Relaxed crystal structures

Ho3Ru3InGa8 (Pm-3m), relaxed in r2SCAN:
{"group": "Pm-3m", "cell": {"a": 6.39}, "sites": [["Ho", "3c", 0, 0.5, 0.5], ["Ru", "3d", 0.5, 0, 0], ["In", "1b", 0.5, 0.5, 0.5], ["Ga", "8g", 0.2093, 0.2093, 0.2093]]}

Ru2MnGa (Fm-3m), relaxed in r2SCAN:
{"group": "Fm-3m", "cell": {"a": 5.958}, "sites": [["Mn", "4a", 0, 0, 0], ["Ga", "4b", 0.5, 0.5, 0.5], ["Ru", "8c", 0.25, 0.25, 0.25]]}

Ru2CrGa (Fm-3m), relaxed in r2SCAN:
{"group": "Fm-3m", "cell": {"a": 5.962}, "sites": [["Cr", "4a", 0, 0, 0], ["Ga", "4b", 0.5, 0.5, 0.5], ["Ru", "8c", 0.25, 0.25, 0.25]]}

MnRuGa6 (Cmmm), relaxed in r2SCAN:
{"group": "Cmmm", "cell": {"a": 8.956, "b": 9.036, "c": 6.726}, "sites": [["Mn", "4g", 0.3564, 0, 0], ["Ru", "4j", 0, 0.1575, 0.5], ["Ga", "4e", 0.25, 0.25, 0], ["Ga", "4f", 0.25, 0.25, 0.5], ["Ga", "8o", 0.1613, 0, 0.2587], ["Ga", "8n", 0, 0.3424, 0.2349]]}

MnRuGa6 (Pmn21), relaxed in r2SCAN:
{"group": "Pmn2_1", "cell": {"a": 6.735, "b": 6.344, "c": 6.377}, "sites": [["Mn", "2a", 0, 0.0986, 0.346], ["Ru", "2a", 0, 0.4011, 0.6526], ["Ga", "2a", 0, 0.2465, 0.0032], ["Ga", "2a", 0, 0.7543, 0.4981], ["Ga", "4b", 0.2594, 0.9134, 0.1589], ["Ga", "4b", 0.2614, 0.5995, 0.8389]]}

CrRu4Ga3 (I4/mmm), relaxed in r2SCAN:
{"group": "I4/mmm", "cell": {"a": 4.243, "c": 11.957}, "sites": [["Cr", "2a", 0, 0, 0], ["Ga", "2b", 0, 0, 0.5], ["Ga", "4e", 0, 0, 0.249], ["Ru", "8g", 0, 0.5, 0.1268]]}

CrRu4Ga3 (I4/mmm), relaxed in PBEsol:
{"group": "I4/mmm", "cell": {"a": 4.199, "c": 11.927}, "sites": [["Cr", "2a", 0, 0, 0], ["Ga", "2b", 0, 0, 0.5], ["Ga", "4e", 0, 0, 0.2493], ["Ru", "8g", 0, 0.5, 0.1244]]}

CrRu4Ga2Al (I4/mmm), relaxed in r2SCAN:
{"group": "I4/mmm", "cell": {"a": 4.226, "c": 11.966}, "sites": [["Cr", "2a", 0, 0, 0], ["Al", "2b", 0, 0, 0.5], ["Ga", "4e", 0, 0, 0.2498], ["Ru", "8g", 0, 0.5, 0.1253]]}

CrRu3Ga2 (P-3m1), relaxed in r2SCAN:
{"group": "P-3m1", "cell": {"a": 4.248, "c": 5.167}, "sites": [["Cr", "1a", 0, 0, 0], ["Ru", "1b", 0, 0, 0.5], ["Ru", "2d", "1/3", "2/3", 0.8248], ["Ga", "2d", "1/3", "2/3", 0.3197]]}

CrRu4Ga2Al (I4mm), relaxed in r2SCAN:
{"group": "I4mm", "cell": {"a": 4.23, "c": 11.962}, "sites": [["Cr", "2a", 0, 0, 0], ["Al", "2a", 0, 0, 0.2501], ["Ga", "2a", 0, 0, 0.4998], ["Ga", "2a", 0, 0, 0.7512], ["Ru", "4b", 0, 0.5, 0.127], ["Ru", "4b", 0, 0.5, 0.874]]}

CrRu6Ga5 (Immm), relaxed in r2SCAN:
{"group": "Immm", "cell": {"a": 4.246, "b": 12.716, "c": 5.992}, "sites": [["Cr", "2a", 0, 0, 0], ["Ga", "2c", 0.5, 0.5, 0], ["Ga", "4g", 0, 0.3316, 0], ["Ga", "4h", 0, 0.3409, 0.5], ["Ru", "8l", 0, 0.1683, 0.2532], ["Ru", "4j", 0.5, 0, 0.2572]]}

CrRu6Ga4Al (Immm), relaxed in r2SCAN:
{"group": "Immm", "cell": {"a": 4.236, "b": 12.694, "c": 5.997}, "sites": [["Cr", "2a", 0, 0, 0], ["Al", "2c", 0.5, 0.5, 0], ["Ga", "4g", 0, 0.3338, 0], ["Ga", "4h", 0, 0.3402, 0.5], ["Ru", "8l", 0, 0.1686, 0.2523], ["Ru", "4j", 0.5, 0, 0.2549]]}

CrRu4Ga2Al (R-3m), relaxed in r2SCAN:
{"group": "R-3m", "cell": {"a": 4.233, "c": 20.733}, "sites": [["Cr", "3a", 0, 0, 0], ["Al", "3b", 0, 0, 0.5], ["Ga", "6c", 0, 0, 0.2515], ["Ru", "6c", 0, 0, 0.125], ["Ru", "6c", 0, 0, 0.3753]]}

CrRu4Ga2Al (P4/mmm), relaxed in r2SCAN:
{"group": "P4/mmm", "cell": {"a": 4.218, "c": 5.985}, "sites": [["Cr", "1a", 0, 0, 0], ["Al", "1d", 0.5, 0.5, 0.5], ["Ga", "1b", 0, 0, 0.5], ["Ga", "1c", 0.5, 0.5, 0], ["Ru", "4i", 0, 0.5, 0.2506]]}

CrRu4Ga2Al (I41/amd), relaxed in r2SCAN:
{"group": "I4_1/amd", "origin": 1, "cell": {"a": 5.986, "c": 11.949}, "sites": [["Cr", "4a", 0, 0, 0], ["Al", "4b", 0, 0, 0.5], ["Ga", "8e", 0, 0, 0.2433], ["Ru", "16f", 0.2555, 0.25, 0.125]]}
